Relaxed structures: TaTi5O12

In TaTi5O12, every Ti atom was replaced by V or Hf. Each began in the structure of TaTi5O12, and the atoms and the lattice relaxed within its symmetry.

TaTi5O12 (C2/m), relaxed in PBEsol (VASP):
{"group": "C2/m", "cell": {"a": 8.822, "b": 6.574, "c": 7.178, "beta": 113.4}, "sites": [["O", "4g", 0, 0.303, 0], ["O", "4i", 0.067, 0.5, 0.3712], ["O", "4i", 0.1024, 0, 0.2971], ["O", "4i", 0.2312, 0, 0.0344], ["O", "8j", 0.1674, 0.1979, 0.6682], ["Ta", "2c", 0, 0, 0.5], ["Ti", "2a", 0, 0, 0], ["Ti", "4i", 0.1605, 0.5, 0.162], ["Ti", "4i", 0.162, 0.5, 0.6735]]}

TaV5O12 (C2/m), spin-polarized, relaxed in PBEsol (VASP):
{"group": "C2/m", "cell": {"a": 8.646, "b": 6.497, "c": 7.082, "beta": 114.5}, "sites": [["O", "4g", 0, 0.2967, 0], ["O", "4i", 0.0665, 0.5, 0.3658], ["O", "4i", 0.1029, 0, 0.2965], ["O", "4i", 0.2334, 0, 0.0319], ["O", "8j", 0.1705, 0.2018, 0.6716], ["Ta", "2c", 0, 0, 0.5], ["V", "2a", 0, 0, 0], ["V", "4i", 0.1562, 0.5, 0.1553], ["V", "4i", 0.161, 0.5, 0.6723]]}

TaHf5O12 (C2/m), relaxed in PBEsol (VASP):
{"group": "C2/m", "cell": {"a": 9.297, "b": 6.823, "c": 7.489, "beta": 111.86}, "sites": [["Hf", "2a", 0, 0, 0], ["Hf", "4i", 0.1653, 0.5, 0.666], ["Hf", "4i", 0.1682, 0.5, 0.1679], ["O", "4g", 0, 0.3045, 0], ["O", "4i", 0.0658, 0.5, 0.3696], ["O", "4i", 0.0998, 0, 0.3014], ["O", "4i", 0.231, 0, 0.0374], ["O", "8j", 0.1618, 0.196, 0.6633], ["Ta", "2c", 0, 0, 0.5]]}

TaHf5O12 (C2/m), held on the lattice of TaTi5O12, relaxed in r2SCAN (VASP):
{"group": "C2/m", "cell": {"a": 8.856, "b": 6.585, "c": 7.196, "beta": 113.16}, "sites": [["Hf", "2a", 0, 0, 0], ["Hf", "4i", 0.1646, 0.5, 0.6696], ["Hf", "4i", 0.1691, 0.5, 0.1701], ["O", "4g", 0, 0.3004, 0], ["O", "4i", 0.07, 0.5, 0.3702], ["O", "4i", 0.1005, 0, 0.3044], ["O", "4i", 0.2318, 0, 0.0324], ["O", "8j", 0.1602, 0.2019, 0.6679], ["Ta", "2c", 0, 0, 0.5]]}

TaHf5O12 (C2/m), held on the lattice of TaTi5O12, relaxed in PBEsol (VASP):
{"group": "C2/m", "cell": {"a": 8.822, "b": 6.574, "c": 7.178, "beta": 113.4}, "sites": [["Hf", "2a", 0, 0, 0], ["Hf", "4i", 0.1643, 0.5, 0.6717], ["Hf", "4i", 0.1687, 0.5, 0.1708], ["O", "4g", 0, 0.3001, 0], ["O", "4i", 0.0722, 0.5, 0.3723], ["O", "4i", 0.1022, 0, 0.3056], ["O", "4i", 0.2314, 0, 0.0306], ["O", "8j", 0.1566, 0.2017, 0.6709], ["Ta", "2c", 0, 0, 0.5]]}
